Relaxed structures from a DFT study of an S vacancy near the interface of amorphous SiO2 on monolayer MoS2

They can include metastable forms and reference structures, such as a clean host or a free molecule. Learned potentials proposed many of the starting structures, and made any amorphous part.

A periodic cell (H8Mo16O86S31Si41), relaxed in r2SCAN+rVV10:
182
Lattice="12.6898 0 0 0 10.9897 0 0 0 22.2049" pbc="T T T"
S 11.048 2.164 1.533
S 1.521 2.143 1.585
S 7.882 2.148 1.593
S 4.705 2.161 1.633
S 3.119 4.917 1.637
S 6.292 4.918 1.642
S 9.48 4.913 1.601
S 12.611 4.913 1.592
S 11.047 7.657 1.627
S 3.116 10.391 1.641
S 6.287 10.401 1.644
S 9.446 10.421 1.589
S 12.643 10.419 1.596
S 1.531 7.643 1.659
S 4.701 7.652 1.664
S 7.87 7.662 1.656
Mo 9.511 1.277 3.104
Mo 12.584 1.277 3.105
Mo 11.049 3.936 3.11
Mo 3.104 1.245 3.177
Mo 6.303 1.25 3.184
Mo 1.504 3.976 3.152
Mo 4.703 3.988 3.193
Mo 7.906 3.978 3.163
Mo 3.107 6.733 3.217
Mo 6.3 6.741 3.213
Mo 9.471 6.736 3.188
Mo 12.62 6.731 3.187
Mo 1.517 9.495 3.193
Mo 4.703 9.492 3.208
Mo 7.888 9.504 3.193
Mo 11.043 9.521 3.153
S 1.449 2.158 4.695
S 4.7 2.156 4.745
S 7.967 2.161 4.709
S 9.51 4.837 4.712
S 12.592 4.832 4.703
S 3.088 4.878 4.74
S 6.315 4.886 4.741
S 11.044 7.684 4.725
S 3.099 10.417 4.747
S 6.305 10.42 4.744
S 9.508 10.491 4.703
S 12.582 10.479 4.707
S 1.502 7.655 4.76
S 4.705 7.653 4.766
S 7.9 7.663 4.762
H 11.792 1 6.693
O 11.469 1.901 6.782
H 4.868 8.811 7.044
O 4.749 9.675 7.451
H 12.315 7.089 7.615
O 9.854 9.163 7.595
O 11.301 4.296 7.679
H 10.447 8.395 7.679
Si 12.035 2.882 7.927
O 0.982 3.042 7.905
O 7.394 9.966 7.907
O 11.437 6.95 7.983
Si 5.89 10.257 8.435
O 5.563 0.841 8.608
Si 11.163 5.52 8.728
Si 8.645 9.243 8.654
O 3.417 2.37 8.836
Si 1.866 2.558 9.188
O 8.242 7.777 9.207
O 9.651 5.565 9.275
O 11.676 2.386 9.45
O 5.839 3.3 9.427
Si 4.875 2.013 9.464
O 6.938 5.581 9.511
O 1.224 1.116 9.658
O 12.296 5.28 9.85
Si 8.331 6.32 9.851
O 5.847 9.555 9.891
O 9.012 10.106 9.967
O 4.359 5.281 10.249
Si 12.427 1.246 10.33
Si 5.85 4.67 10.276
O 11.49 10.92 10.326
O 1.629 3.631 10.401
O 1.962 6.232 10.453
O 4.036 7.811 10.624
Si 0.909 5.039 10.761
Si 9.982 10.903 10.942
O 4.724 1.685 11.043
Si 3.465 6.373 11.024
Si 4.826 9.126 11.047
O 9.437 1.447 11.08
O 3.727 10.29 11.286
O 8.428 6.253 11.47
O 0.026 1.658 11.88
O 6.177 4.534 11.863
O 10.89 6.153 12.041
Si 4.028 0.677 12.09
O 9.472 3.841 12.189
Si 8.928 2.321 12.345
O 0.527 5.171 12.347
O 7.303 2.316 12.4
Si 9.474 5.458 12.403
O 5.716 8.912 12.391
O 9.987 10.249 12.436
O 1.019 10.268 12.452
O 2.643 1.341 12.582
O 3.466 6.188 12.643
Si 1.11 0.87 12.793
O 0.158 7.793 12.764
Si 12.219 6.316 12.947
Si 6.381 3.473 13.054
O 5.051 0.28 13.29
Si 1.004 8.986 13.435
Si 6.068 10.022 13.528
O 7.593 10.52 13.47
O 9.396 1.485 13.674
O 4.972 2.976 13.692
O 2.533 8.459 13.661
Si 9.158 10.855 13.707
O 9.216 5.738 13.964
Si 3.103 6.975 14.011
O 0.725 1.105 14.337
O 7.199 4.089 14.32
O 11.749 6.184 14.497
O 0.37 9.515 14.847
O 1.917 6.253 14.877
O 4.457 7.069 14.909
O 5.846 9.345 14.967
Si 10.243 6.206 15.114
O 9.682 10.222 15.082
Si 4.375 3.075 15.202
O 3.15 4.095 15.207
Si 0.563 10.988 15.51
O 9.647 7.635 15.573
O 3.858 1.634 15.706
Si 5.132 8.197 15.848
Si 7.087 3.878 15.924
Si 2.121 5.067 15.97
O 5.51 3.64 16.223
Si 9.586 9.101 16.237
O 12.035 0.496 16.407
O 7.912 2.556 16.398
O 0.827 4.182 16.431
O 10.263 5.173 16.357
O 1.907 10.973 16.404
O 3.973 8.915 16.723
O 7.691 5.123 16.779
Si 2.963 1.082 16.932
O 6.251 7.634 16.898
O 8.207 9.365 17.077
O 10.885 9.164 17.182
O 2.741 5.699 17.336
Si 9.15 5.107 17.535
O 9.905 1.323 17.59
O 2.193 2.296 17.67
Si 11.475 1.072 17.801
Si 8.65 2.294 17.831
Si 0.913 3.296 17.814
Si 7.008 8.654 17.934
O 3.93 0.321 17.976
O 12.272 2.447 18.145
Si 4.182 9.717 18.118
O 9.219 3.724 18.37
O 9.449 6.35 18.495
O 5.784 9.601 18.495
H 7.062 0.97 18.74
O 0.323 8.721 18.703
Si 11.505 9.321 18.668
O 7.624 1.723 18.939
Si 2.414 5.492 18.93
O 1.26 4.332 19.011
O 11.633 10.925 18.958
O 3.074 9.126 19.134
O 7.736 8.07 19.254
H 4.238 4.308 19.462
O 1.877 6.845 19.6
Si 9.215 7.48 19.631
Si 1.661 8.445 19.598
O 10.436 8.558 19.632
O 3.754 5.089 19.739
O 9.219 6.868 21.119
O 1.293 9.042 21.053
H 8.512 6.272 21.375
H 2.009 9.305 21.639

A periodic cell (H8Mo16O86S31Si41, charge +1, net moment 1 μB), relaxed in r2SCAN+rVV10:
182
Lattice="12.6898 0 0 0 10.9897 0 0 0 22.2049" pbc="T T T"
S 1.573 2.083 1.639
S 7.925 2.093 1.643
S 12.659 4.87 1.641
S 0.007 10.368 1.645
S 9.488 10.368 1.641
S 4.754 2.105 1.677
S 11.099 2.115 1.663
S 3.162 4.854 1.679
S 6.345 4.858 1.688
S 9.53 4.874 1.651
S 1.578 7.593 1.694
S 4.751 7.595 1.698
S 7.918 7.612 1.7
S 11.093 7.616 1.677
S 3.166 10.339 1.683
S 6.336 10.346 1.688
Mo 3.161 1.192 3.228
Mo 6.344 1.196 3.235
Mo 9.517 1.204 3.176
Mo 12.675 1.2 3.186
Mo 1.55 3.92 3.202
Mo 4.751 3.932 3.236
Mo 7.957 3.925 3.215
Mo 11.097 3.936 3.183
Mo 9.512 6.694 3.241
Mo 12.676 6.69 3.236
Mo 1.569 9.435 3.237
Mo 4.75 9.434 3.248
Mo 7.931 9.445 3.246
Mo 11.094 9.476 3.208
Mo 3.156 6.678 3.25
Mo 6.345 6.685 3.254
S 1.529 2.101 4.754
S 4.749 2.107 4.792
S 7.987 2.106 4.765
S 3.139 4.828 4.785
S 6.36 4.833 4.788
S 9.548 4.812 4.768
S 12.653 4.809 4.755
S 1.565 7.601 4.801
S 4.748 7.594 4.804
S 7.933 7.609 4.808
S 11.095 7.639 4.776
S 3.154 10.356 4.789
S 6.341 10.361 4.788
S 9.539 10.423 4.758
S 12.655 10.404 4.765
O 11.502 1.958 6.696
H 11.268 1.053 6.927
H 4.779 8.71 7.299
O 4.766 9.66 7.445
O 11.32 4.366 7.641
O 9.855 9.199 7.592
H 10.467 8.448 7.708
Si 12.027 2.934 7.889
O 0.972 3.091 7.872
O 7.398 9.994 7.905
O 11.483 7.019 8.081
H 12.398 7.309 8.153
Si 5.89 10.273 8.443
O 5.548 0.856 8.572
Si 11.166 5.551 8.743
Si 8.639 9.256 8.658
O 3.401 2.379 8.783
Si 1.854 2.576 9.152
O 9.634 5.558 9.229
O 8.243 7.774 9.163
Si 4.855 2.03 9.432
O 11.636 2.375 9.373
O 5.817 3.317 9.387
O 6.927 5.592 9.476
O 1.195 1.133 9.593
Si 8.322 6.321 9.825
O 12.287 5.255 9.857
O 5.848 9.567 9.891
O 9 10.097 9.98
Si 5.835 4.684 10.245
O 4.347 5.304 10.209
Si 12.404 1.255 10.28
O 11.467 10.928 10.286
O 1.627 3.631 10.38
O 1.948 6.237 10.425
O 4.019 7.832 10.581
Si 0.911 5.036 10.762
Si 9.973 10.912 10.944
O 4.692 1.705 11.006
Si 3.455 6.392 10.994
Si 4.808 9.14 11.039
O 9.429 1.455 11.065
O 3.712 10.309 11.255
O 8.429 6.259 11.438
O 0.01 1.676 11.823
O 6.163 4.549 11.828
O 10.889 6.151 12.018
Si 4.007 0.696 12.064
O 9.46 3.85 12.17
Si 8.911 2.333 12.33
O 0.53 5.177 12.343
O 7.286 2.332 12.368
Si 9.469 5.467 12.386
O 5.684 8.92 12.387
O 0.992 10.283 12.409
O 9.989 10.267 12.437
O 2.618 1.353 12.553
O 3.459 6.211 12.61
O 0.148 7.802 12.723
Si 1.081 0.884 12.754
Si 12.213 6.327 12.931
Si 6.368 3.492 13.026
O 5.041 0.303 13.255
Si 0.985 9.002 13.397
O 7.579 10.519 13.449
Si 6.047 10.04 13.515
O 2.518 8.48 13.62
O 9.37 1.499 13.661
O 4.958 2.999 13.66
Si 9.14 10.868 13.702
O 9.209 5.758 13.942
Si 3.088 6.999 13.978
O 0.674 1.119 14.292
O 7.189 4.112 14.287
O 11.738 6.211 14.479
O 1.9 6.273 14.836
O 0.348 9.528 14.807
O 4.44 7.092 14.879
O 5.809 9.379 14.959
Si 10.232 6.231 15.097
O 9.662 10.244 15.08
Si 4.361 3.103 15.17
O 3.121 4.106 15.166
Si 0.545 0.012 15.469
O 9.63 7.656 15.556
O 3.868 1.658 15.683
Si 5.105 8.215 15.829
Si 7.069 3.912 15.892
Si 2.098 5.084 15.928
O 5.489 3.692 16.187
Si 9.565 9.117 16.229
O 10.255 5.2 16.342
O 1.91 10.988 16.332
O 12.035 0.494 16.397
O 7.881 2.582 16.371
O 0.803 4.204 16.396
O 3.94 8.913 16.714
O 7.682 5.152 16.75
Si 2.951 1.097 16.889
O 6.228 7.651 16.875
O 8.185 9.379 17.069
O 10.861 9.171 17.184
O 2.724 5.717 17.291
O 9.889 1.35 17.538
Si 9.136 5.128 17.512
O 2.166 2.303 17.622
Si 11.455 1.093 17.773
Si 8.632 2.314 17.794
Si 0.894 3.311 17.773
O 3.9 0.332 17.948
Si 6.98 8.669 17.916
O 12.252 2.467 18.116
Si 4.153 9.73 18.098
O 9.197 3.743 18.345
O 9.432 6.363 18.488
O 5.754 9.612 18.482
H 7.033 0.998 18.684
O 0.286 8.754 18.745
Si 11.468 9.35 18.67
O 7.618 1.728 18.908
Si 2.399 5.507 18.882
O 11.589 10.956 18.947
O 1.253 4.342 18.974
O 3.044 9.152 19.127
O 7.705 8.08 19.239
H 4.304 4.428 19.308
O 1.847 6.851 19.566
Si 9.186 7.498 19.613
Si 1.644 8.45 19.595
O 10.396 8.588 19.64
O 3.748 5.113 19.687
O 9.173 6.876 21.108
O 1.344 8.994 21.097
H 8.527 6.186 21.274
H 2.087 9.401 21.551

A periodic cell (H8Mo16O86S31Si41, charge -1, net moment 1 μB), relaxed in r2SCAN+rVV10:
182
Lattice="12.6898 0 0 0 10.9897 0 0 0 22.2049" pbc="T T T"
S 1.909 2.395 1.592
S 5.062 2.395 1.649
S 8.211 2.389 1.598
S 11.406 2.375 1.564
S 0.272 5.123 1.638
S 9.843 5.121 1.639
S 0.297 10.618 1.622
S 9.812 10.624 1.617
S 3.474 5.144 1.657
S 6.644 5.144 1.653
S 1.885 7.869 1.693
S 5.058 7.883 1.676
S 8.24 7.881 1.684
S 11.4 7.872 1.665
S 3.469 10.625 1.655
S 6.644 10.631 1.661
Mo 0.31 1.514 3.098
Mo 9.813 1.525 3.106
Mo 3.467 1.481 3.191
Mo 6.654 1.484 3.201
Mo 11.393 4.13 3.161
Mo 1.873 4.208 3.187
Mo 5.06 4.221 3.211
Mo 8.245 4.207 3.186
Mo 0.285 6.945 3.218
Mo 9.83 6.943 3.221
Mo 3.47 6.96 3.231
Mo 6.653 6.962 3.223
Mo 1.877 9.725 3.21
Mo 5.056 9.724 3.219
Mo 8.24 9.728 3.209
Mo 11.396 9.733 3.195
S 1.824 2.391 4.729
S 8.303 2.398 4.743
S 0.257 5.045 4.748
S 0.264 10.718 4.721
S 9.841 10.728 4.716
S 5.057 2.389 4.763
S 9.848 5.045 4.75
S 3.456 5.116 4.764
S 6.663 5.12 4.761
S 1.867 7.882 4.777
S 5.064 7.881 4.77
S 8.248 7.882 4.777
S 11.403 7.893 4.761
S 6.654 10.649 4.761
S 3.456 10.653 4.757
H 12.015 1.112 6.38
O 11.417 1.727 6.821
H 4.889 8.857 6.861
H 11.767 6.789 7.051
O 4.678 9.564 7.484
O 9.798 9.135 7.649
O 11.175 4.175 7.663
H 10.376 8.353 7.701
Si 11.94 2.777 7.909
O 0.882 2.965 7.899
O 11.264 6.82 7.875
O 7.314 9.906 7.943
Si 5.803 10.177 8.453
O 5.46 0.759 8.645
Si 11.031 5.421 8.678
Si 8.564 9.173 8.671
O 3.309 2.297 8.845
Si 1.756 2.489 9.185
O 8.16 7.689 9.183
O 9.539 5.451 9.297
O 11.569 2.318 9.447
O 5.728 3.224 9.437
Si 4.764 1.938 9.475
O 6.818 5.511 9.495
O 1.119 1.049 9.671
O 12.17 5.237 9.813
Si 8.221 6.235 9.832
O 5.749 9.488 9.92
O 8.897 10.002 10.021
O 4.238 5.213 10.235
Si 12.313 1.177 10.324
Si 5.731 4.605 10.263
O 11.378 10.849 10.346
O 1.506 3.575 10.386
O 1.841 6.174 10.444
O 3.925 7.74 10.642
Si 0.778 4.984 10.725
Si 3.343 6.301 11.013
Si 9.872 10.828 10.961
O 9.322 1.372 11.087
O 4.594 1.626 11.058
Si 4.716 9.056 11.059
O 3.614 10.22 11.297
O 8.291 6.182 11.456
O 12.6 1.593 11.877
O 6.052 4.475 11.854
O 10.753 6.09 12.019
Si 3.907 0.609 12.099
O 9.346 3.774 12.189
Si 8.803 2.255 12.341
O 0.389 5.105 12.315
O 7.178 2.251 12.383
Si 9.341 5.394 12.388
O 5.591 8.839 12.415
O 0.904 10.195 12.443
O 9.875 10.193 12.466
O 2.522 1.263 12.609
O 3.34 6.097 12.633
O 0.03 7.723 12.726
Si 0.982 0.796 12.791
Si 12.085 6.249 12.917
Si 6.26 3.41 13.039
O 4.933 0.215 13.299
Si 0.876 8.904 13.412
Si 5.937 9.951 13.549
O 7.467 10.44 13.503
O 2.4 8.367 13.65
O 9.255 1.429 13.682
O 4.857 2.904 13.681
Si 9.03 10.797 13.724
O 9.086 5.683 13.948
Si 2.975 6.885 13.999
O 0.565 1.017 14.331
O 7.079 4.027 14.304
O 11.618 6.132 14.47
O 0.231 9.419 14.824
O 1.796 6.156 14.869
O 4.331 6.985 14.895
O 5.681 9.282 14.988
Si 10.115 6.156 15.095
O 9.561 10.178 15.101
Si 4.26 2.998 15.19
O 2.994 3.968 15.172
Si 0.454 10.884 15.494
O 9.512 7.583 15.553
O 3.798 1.549 15.718
Si 6.96 3.823 15.909
Si 4.989 8.107 15.853
Si 1.995 4.959 15.951
O 5.377 3.615 16.199
Si 9.434 9.041 16.238
O 10.144 5.121 16.336
O 1.845 10.852 16.309
O 7.76 2.484 16.378
O 0.691 4.095 16.422
O 11.972 0.374 16.453
O 3.821 8.784 16.747
O 7.58 5.056 16.766
Si 2.859 0.969 16.898
O 6.121 7.542 16.886
O 8.037 9.305 17.046
O 10.713 9.096 17.203
O 2.65 5.563 17.311
O 9.789 1.25 17.501
Si 9.04 5.034 17.522
O 2.039 2.161 17.61
Si 11.344 0.987 17.801
Si 8.535 2.212 17.79
Si 0.788 3.188 17.793
Si 6.867 8.569 17.927
O 3.79 0.207 17.969
O 12.134 2.367 18.139
Si 4.024 9.601 18.137
O 9.117 3.635 18.326
O 9.346 6.265 18.491
O 5.628 9.486 18.505
H 6.98 0.865 18.729
O 0.182 8.704 18.658
Si 11.345 9.256 18.684
O 7.538 1.625 18.913
Si 2.296 5.39 18.904
O 1.178 4.198 18.995
O 11.439 10.863 18.982
O 2.9 9.036 19.147
O 7.625 8.004 19.229
O 1.69 6.744 19.5
H 4.099 4.245 19.623
Si 9.08 7.374 19.638
Si 1.481 8.341 19.583
O 10.298 8.469 19.65
O 3.626 5.068 19.758
O 8.989 6.616 21.041
O 1.053 8.849 21.043
H 1.518 8.549 21.838
H 8.792 7.099 21.857

A periodic cell (H8Mo16O86S31Si41, charge +1, net moment 1 μB), relaxed in HSE06+D3(BJ):
182
Lattice="12.6898 0 0 0 10.9897 0 0 0 22.2049" pbc="T T T"
S 1.661 2.187 1.704
S 4.843 2.212 1.735
S 8.012 2.196 1.711
S 0.052 4.983 1.707
S 3.247 4.956 1.738
S 6.437 4.961 1.746
S 9.621 4.987 1.717
S 1.669 7.7 1.749
S 11.18 7.731 1.736
S 3.255 10.447 1.738
S 0.101 10.48 1.708
S 6.423 10.454 1.747
S 9.569 10.48 1.709
S 11.186 2.225 1.776
S 4.838 7.701 1.751
S 8.005 7.723 1.755
Mo 0.094 1.296 3.244
Mo 9.585 1.303 3.237
Mo 1.636 4.028 3.248
Mo 11.184 4.07 3.242
Mo 3.252 1.298 3.267
Mo 6.428 1.303 3.278
Mo 4.839 4.037 3.274
Mo 8.046 4.033 3.261
Mo 0.076 6.803 3.274
Mo 3.245 6.783 3.285
Mo 6.434 6.792 3.287
Mo 9.597 6.809 3.281
Mo 1.662 9.541 3.274
Mo 4.836 9.539 3.283
Mo 8.013 9.55 3.288
Mo 11.183 9.588 3.251
S 1.635 2.209 4.783
S 4.835 2.214 4.814
S 8.056 2.215 4.798
S 0.061 4.936 4.785
S 3.229 4.936 4.803
S 6.445 4.943 4.806
S 9.624 4.941 4.797
S 1.658 7.709 4.819
S 4.837 7.698 4.815
S 8.014 7.715 4.827
S 11.184 7.752 4.793
S 0.067 10.494 4.791
S 3.245 10.462 4.806
S 6.42 10.465 4.809
S 9.617 10.514 4.788
O 11.469 1.924 6.676
H 11.137 1.059 6.921
H 4.771 8.701 7.225
O 4.725 9.638 7.42
O 11.286 4.33 7.628
O 9.79 9.137 7.582
H 10.41 8.399 7.698
O 0.93 3.05 7.843
Si 11.989 2.898 7.869
O 7.347 9.95 7.899
O 11.457 6.981 8.025
H 12.372 7.265 8.076
Si 5.841 10.246 8.422
O 5.504 0.827 8.553
Si 11.139 5.528 8.711
Si 8.584 9.213 8.652
O 3.356 2.346 8.764
Si 1.809 2.54 9.123
O 9.611 5.551 9.2
O 8.186 7.743 9.184
O 11.6 2.333 9.347
Si 4.806 1.993 9.416
O 5.769 3.276 9.385
O 6.915 5.527 9.467
O 1.152 1.098 9.56
O 12.262 5.25 9.823
Si 8.294 6.28 9.816
O 5.787 9.543 9.867
O 8.962 10.077 9.952
Si 5.81 4.642 10.24
O 4.335 5.285 10.198
Si 12.368 1.217 10.256
O 1.575 3.599 10.342
O 11.422 10.901 10.275
O 1.933 6.194 10.397
O 3.988 7.798 10.587
Si 0.88 5.011 10.728
Si 9.926 10.882 10.926
O 4.634 1.655 10.983
Si 3.429 6.356 10.982
Si 4.773 9.109 11.028
O 9.385 1.423 11.055
O 3.67 10.263 11.257
O 8.405 6.201 11.426
O 12.676 1.63 11.794
O 6.125 4.506 11.822
O 10.857 6.11 12
Si 3.965 0.654 12.052
O 9.447 3.808 12.173
Si 8.887 2.298 12.326
O 0.497 5.154 12.305
O 7.267 2.314 12.38
Si 9.447 5.422 12.378
O 5.673 8.904 12.358
O 0.962 10.239 12.4
O 9.928 10.226 12.411
O 2.58 1.305 12.551
O 3.417 6.164 12.593
Si 1.043 0.84 12.736
O 0.098 7.772 12.708
Si 12.18 6.291 12.905
Si 6.346 3.47 13.032
O 5.007 0.272 13.234
Si 0.947 8.959 13.384
Si 6.011 10.014 13.499
O 7.54 10.494 13.461
O 9.349 1.455 13.645
O 2.466 8.415 13.609
O 4.948 2.97 13.676
Si 9.104 10.829 13.686
O 9.193 5.723 13.93
Si 3.049 6.943 13.964
O 0.613 1.079 14.264
O 7.162 4.104 14.285
O 11.716 6.165 14.452
O 1.881 6.205 14.831
O 4.405 7.051 14.849
O 0.325 9.491 14.793
O 5.75 9.344 14.931
Si 10.218 6.198 15.078
O 9.636 10.202 15.056
Si 4.362 3.072 15.187
O 3.109 4.051 15.185
Si 0.531 10.964 15.445
O 9.624 7.625 15.529
O 3.898 1.627 15.716
Si 5.066 8.172 15.798
Si 7.059 3.895 15.888
Si 2.079 5.029 15.93
O 5.485 3.68 16.193
Si 9.536 9.079 16.206
O 10.245 5.183 16.332
O 1.92 10.961 16.258
O 12.049 0.44 16.409
O 7.867 2.561 16.353
O 0.792 4.144 16.4
O 3.905 8.851 16.696
O 7.68 5.123 16.75
O 6.197 7.607 16.829
Si 2.945 1.046 16.876
O 8.146 9.329 17.027
O 10.813 9.139 17.179
O 2.692 5.672 17.291
O 9.885 1.322 17.492
Si 9.135 5.092 17.505
O 2.144 2.233 17.616
Si 11.44 1.049 17.763
Si 8.63 2.28 17.763
Si 0.885 3.25 17.774
O 3.859 0.257 17.943
Si 6.947 8.616 17.875
O 12.241 2.414 18.118
Si 4.116 9.658 18.081
O 9.201 3.7 18.32
O 9.428 6.304 18.506
O 5.717 9.541 18.456
H 7.035 0.967 18.656
O 0.243 8.725 18.741
Si 11.424 9.312 18.662
O 7.627 1.686 18.88
Si 2.365 5.467 18.878
O 11.538 10.916 18.941
O 1.25 4.276 18.974
O 3.006 9.076 19.105
O 7.678 8.022 19.189
H 4.3 4.451 19.31
O 1.774 6.8 19.545
Si 9.151 7.456 19.602
Si 1.598 8.4 19.581
O 10.358 8.547 19.63
O 3.719 5.11 19.689
O 9.104 6.864 21.105
O 1.325 8.947 21.084
H 8.442 6.195 21.277
H 2.078 9.338 21.526

A periodic cell (H8Mo16O86S31Si41), relaxed in HSE06+D3(BJ):
182
Lattice="12.6898 0 0 0 10.9897 0 0 0 22.2049" pbc="T T T"
S 1.531 2.168 1.633
S 7.9 2.173 1.644
S 11.061 2.193 1.599
S 12.619 4.939 1.64
S 9.458 10.454 1.638
S 12.658 10.452 1.644
S 4.72 2.188 1.678
S 3.132 4.944 1.68
S 6.308 4.944 1.686
S 9.498 4.939 1.651
S 1.544 7.673 1.702
S 4.715 7.679 1.706
S 7.884 7.69 1.7
S 11.058 7.686 1.671
S 3.129 10.419 1.685
S 6.302 10.429 1.688
Mo 9.521 1.302 3.143
Mo 12.601 1.303 3.141
Mo 11.062 3.968 3.148
Mo 3.119 1.271 3.201
Mo 6.316 1.276 3.211
Mo 1.518 4.004 3.177
Mo 4.717 4.015 3.217
Mo 7.92 4.006 3.191
Mo 3.12 6.761 3.238
Mo 6.314 6.768 3.236
Mo 9.485 6.765 3.213
Mo 12.633 6.762 3.209
Mo 1.532 9.523 3.217
Mo 4.716 9.519 3.23
Mo 7.9 9.531 3.218
Mo 11.056 9.549 3.178
S 1.471 2.188 4.703
S 4.713 2.184 4.749
S 7.973 2.19 4.722
S 3.102 4.907 4.744
S 6.327 4.914 4.746
S 9.519 4.871 4.722
S 12.612 4.867 4.71
S 11.059 7.713 4.727
S 6.317 10.447 4.748
S 9.519 10.51 4.713
S 12.598 10.5 4.716
S 1.517 7.683 4.763
S 4.719 7.68 4.766
S 7.91 7.69 4.764
S 3.114 10.445 4.751
H 11.815 1.031 6.634
O 11.435 1.897 6.785
H 4.848 8.82 7.005
O 4.721 9.671 7.429
H 12.314 7.087 7.586
O 9.796 9.109 7.575
O 11.284 4.294 7.678
H 10.406 8.36 7.669
Si 12.013 2.878 7.918
O 0.958 3.028 7.879
O 11.437 6.947 7.947
O 7.359 9.946 7.898
Si 5.857 10.255 8.412
O 5.536 0.839 8.58
Si 8.607 9.226 8.646
Si 11.159 5.531 8.708
O 3.393 2.366 8.818
Si 1.842 2.553 9.162
O 8.2 7.777 9.241
O 9.651 5.593 9.256
Si 4.848 2.002 9.445
O 11.667 2.386 9.441
O 5.814 3.284 9.428
O 6.949 5.543 9.511
O 1.203 1.112 9.632
O 12.296 5.305 9.825
Si 8.323 6.311 9.853
O 5.804 9.563 9.868
O 9.001 10.118 9.928
O 4.369 5.283 10.246
Si 12.414 1.243 10.315
Si 5.848 4.652 10.276
O 11.468 10.926 10.318
O 1.602 3.63 10.366
O 1.972 6.22 10.434
O 4.038 7.799 10.636
Si 0.903 5.043 10.733
Si 9.957 10.903 10.92
O 4.69 1.656 11.015
Si 3.466 6.362 11.02
Si 4.817 9.121 11.041
O 9.412 1.443 11.07
O 3.707 10.265 11.298
O 8.426 6.224 11.468
O 0.028 1.641 11.861
O 6.164 4.515 11.862
O 10.882 6.14 12.031
Si 4.011 0.659 12.079
O 9.482 3.826 12.198
Si 8.929 2.313 12.346
O 0.52 5.176 12.316
O 7.309 2.323 12.423
Si 9.475 5.442 12.403
O 5.735 8.926 12.364
O 9.946 10.234 12.404
O 1.013 10.252 12.45
O 2.633 1.32 12.582
O 3.45 6.168 12.634
Si 1.1 0.853 12.781
O 0.132 7.79 12.757
Si 12.21 6.307 12.928
Si 6.384 3.478 13.067
O 5.045 0.278 13.27
Si 0.99 8.971 13.429
Si 6.06 10.025 13.514
O 7.581 10.523 13.489
O 9.406 1.465 13.659
O 4.987 2.974 13.715
O 2.506 8.422 13.657
Si 9.15 10.841 13.691
O 9.225 5.729 13.96
Si 3.089 6.949 14.004
O 0.696 1.092 14.317
O 7.196 4.112 14.325
O 11.753 6.162 14.477
O 0.371 9.507 14.84
O 1.925 6.215 14.881
O 4.449 7.057 14.885
O 5.81 9.34 14.941
Si 10.256 6.199 15.104
O 9.69 10.202 15.054
Si 4.401 3.072 15.224
O 3.16 4.067 15.229
Si 0.577 10.979 15.492
O 9.671 7.628 15.557
O 3.915 1.631 15.744
Si 5.12 8.183 15.822
Si 7.101 3.892 15.926
Si 2.129 5.04 15.98
O 5.53 3.659 16.235
Si 9.588 9.092 16.216
O 1.945 10.968 16.34
O 12.077 0.475 16.425
O 7.921 2.564 16.385
O 0.841 4.152 16.444
O 10.278 5.181 16.355
O 3.967 8.881 16.714
O 7.715 5.123 16.787
Si 2.983 1.058 16.927
O 6.251 7.621 16.854
O 8.199 9.347 17.037
O 10.869 9.163 17.182
O 2.74 5.678 17.342
O 9.925 1.324 17.545
Si 9.174 5.098 17.536
O 2.195 2.251 17.67
Si 11.485 1.06 17.797
Si 8.672 2.287 17.804
Si 0.93 3.264 17.821
Si 7.006 8.632 17.894
O 3.917 0.275 17.98
Si 4.176 9.674 18.109
O 12.285 2.426 18.154
O 9.245 3.708 18.352
O 9.474 6.316 18.521
O 5.779 9.562 18.473
H 7.089 0.962 18.713
O 0.311 8.729 18.709
Si 11.491 9.316 18.664
O 7.658 1.705 18.915
Si 2.409 5.479 18.932
O 1.287 4.293 19.018
O 11.606 10.917 18.958
O 3.069 9.078 19.12
O 7.742 8.044 19.205
H 4.261 4.352 19.481
O 1.832 6.823 19.582
Si 9.211 7.468 19.624
Si 1.648 8.425 19.593
O 10.429 8.545 19.625
O 3.753 5.116 19.751
O 9.179 6.892 21.123
O 1.308 9.018 21.053
H 8.451 6.331 21.388
H 2.031 9.254 21.635
